Relaxed structures: R-3m PdCoO2(0001) on Pm-3m LiTl(111)

3 cells of PdCoO2(0001) on 1 of LiTl(111), with [1-100] along [10-1]; the film is strained by −0.6% and −0.6% in the plane and +0.5% along its normal. The learned potential PET-MAD placed the film on the substrate, for up to three pairs of terminations. DFT then relaxed up to 6 Å on each side of the interface, with the rest of the substrate held and the rest of the film rigid, and the same atoms of each slab alone.

The interface (6 Co, 6 Li, 12 O, 6 Pd and 6 Tl atoms), relaxed in r2SCAN+rVV10:
36
Lattice="4.8504 0 0 -2.4252 4.2006 0 0 0 35.84" pbc="T T F"
Tl -0.006 2.798 6.976
Li 2.422 1.396 7.956
Tl 2.42 4.197 8.729
Li -0.005 2.799 9.948
Tl 2.421 1.399 10.782
Li -0.002 0.003 11.824
Tl 0 2.808 13.178
Li 2.425 1.409 13.466
Tl 4.798 0.041 14.841
Tl 2.38 1.435 16.312
Li -0.006 0.02 17.878
Li -0.004 2.818 17.869
O -0.79 1.42 18.923
O 1.602 2.837 18.924
O -0.82 4.198 18.922
Co 3.227 0.025 19.965
Co 0.815 1.418 19.964
Co 3.227 2.81 19.965
O -0.002 0.018 20.915
O 2.423 1.418 20.924
O -0.002 2.818 20.915
Pd -0.001 0.016 22.92
Pd 2.424 1.416 22.923
Pd -0.001 2.816 22.92
O -0.003 0.014 24.911
O 2.422 1.414 24.911
O -0.003 2.814 24.911
Co 1.613 0.014 25.874
Co -0.812 1.414 25.874
Co 1.613 2.814 25.874
O 3.229 0.014 26.818
O 0.804 1.414 26.818
O -1.621 2.814 26.818
Pd 3.242 0.026 28.888
Pd 0.817 1.426 28.888
Pd -1.609 2.826 28.888

The strained slab of R-3m PdCoO2(0001) alone (6 Co, 12 O and 6 Pd atoms), relaxed in r2SCAN+rVV10:
24
Lattice="4.8504 0 0 -2.4252 4.2006 0 0 0 23.04" pbc="T T F"
O 1.623 0.015 6.586
O -0.803 1.416 6.586
O 1.622 2.815 6.585
Co 3.24 0.015 7.47
Co 0.814 1.416 7.47
Co -1.611 2.816 7.47
O 0.006 0.016 8.464
O 2.431 1.415 8.464
O 0.005 2.816 8.464
Pd 0.004 0.013 10.444
Pd 2.429 1.413 10.444
Pd 0.004 2.813 10.444
O 0.004 0.013 12.445
O 2.429 1.413 12.445
O 0.004 2.813 12.445
Co 1.62 0.013 13.407
Co -0.805 1.413 13.407
Co 1.62 2.813 13.407
O 3.237 0.013 14.352
O 0.812 1.413 14.352
O -1.614 2.813 14.352
Pd 3.249 0.025 16.422
Pd 0.824 1.425 16.422
Pd -1.601 2.826 16.422

The interface (6 Co, 6 Li, 12 O, 6 Pd and 6 Tl atoms), relaxed in r2SCAN+rVV10:
36
Lattice="4.8504 0 0 -2.4252 4.2006 0 0 0 35.84" pbc="T T F"
Tl -0.006 2.798 6.948
Li 2.422 1.396 7.928
Tl 2.42 4.197 8.7
Li -0.005 2.799 9.919
Tl 2.421 1.399 10.754
Li -0.002 0.003 11.795
Tl -0.037 2.87 12.931
Li 2.415 1.488 13.865
Tl -0.008 0.094 14.576
Li -0.184 2.627 16.832
Tl 2.252 1.228 16.859
Li 2.241 4.024 17.231
Pd 0.651 1.271 19.063
Pd 3.085 2.621 19.058
Pd 0.603 4.034 19.058
O 0.639 1.246 21.197
O 3.075 2.653 21.196
O 0.651 4.044 21.195
Co 2.264 1.248 22.152
Co -0.161 2.648 22.157
Co 2.263 4.048 22.158
O 3.878 1.248 23.125
O 1.456 2.647 23.125
O -0.968 4.05 23.126
Pd 3.88 1.249 25.117
Pd 1.455 2.65 25.117
Pd -0.97 4.05 25.117
O 3.881 1.251 27.08
O 1.455 2.651 27.08
O -0.97 4.051 27.08
Co 0.647 1.252 28.073
Co 3.072 2.652 28.073
Co 0.647 4.053 28.073
O 2.264 1.253 28.946
O -0.161 2.653 28.946
O 2.264 4.053 28.946

The strained slab of R-3m PdCoO2(0001) alone (6 Co, 12 O and 6 Pd atoms), relaxed in r2SCAN+rVV10:
24
Lattice="4.8504 0 0 -2.4252 4.2006 0 0 0 23.04" pbc="T T F"
Pd 0.661 1.275 6.609
Pd 3.087 2.675 6.609
Pd 0.662 4.076 6.609
O 0.655 1.265 8.656
O 3.08 2.666 8.656
O 0.655 4.066 8.656
Co 2.272 1.265 9.62
Co -0.154 2.665 9.62
Co 2.272 4.066 9.62
O 3.889 1.266 10.591
O 1.463 2.666 10.591
O -0.962 4.066 10.591
Pd 3.888 1.266 12.593
Pd 1.463 2.666 12.593
Pd -0.962 4.066 12.593
O 3.888 1.268 14.556
O 1.463 2.668 14.556
O -0.962 4.068 14.556
Co 0.654 1.269 15.549
Co 3.08 2.669 15.549
Co 0.654 4.069 15.549
O 2.271 1.27 16.422
O -0.154 2.67 16.422
O 2.271 4.07 16.422

The interface (6 Co, 6 Li, 12 O, 6 Pd and 6 Tl atoms), relaxed in r2SCAN+rVV10:
36
Lattice="4.8504 0 0 -2.4252 4.2006 0 0 0 35.84" pbc="T T F"
Li 2.413 4.195 6.728
Tl -0.008 2.795 7.626
Li 2.419 1.395 8.533
Tl 2.416 4.196 9.541
Li -0.008 2.797 10.579
Tl 2.419 1.396 11.512
Li -2.406 4.178 12.493
Tl 0.045 2.759 13.669
Li 2.466 1.361 14.302
Tl 2.409 4.192 15.47
Tl 2.386 1.399 17.123
Li -0.042 2.795 18.148
O 3.992 1.411 19.159
O 1.567 2.772 19.158
O -0.824 4.193 19.16
Co 0.773 1.383 20.179
Co 3.187 2.795 20.179
Co 0.778 4.198 20.179
O 2.388 1.391 21.139
O -0.038 2.792 21.132
O 2.388 4.192 21.14
Pd 2.388 1.389 23.135
Pd -0.038 2.789 23.132
Pd 2.388 4.189 23.135
O 2.386 1.385 25.128
O -0.039 2.785 25.128
O 2.386 4.186 25.128
Co 4.002 1.385 26.09
Co 1.577 2.786 26.09
Co -0.848 4.186 26.09
O 0.769 1.385 27.035
O 3.194 2.786 27.035
O 0.769 4.186 27.035
Pd 0.781 1.398 29.105
Pd 3.206 2.798 29.105
Pd 0.781 4.198 29.105
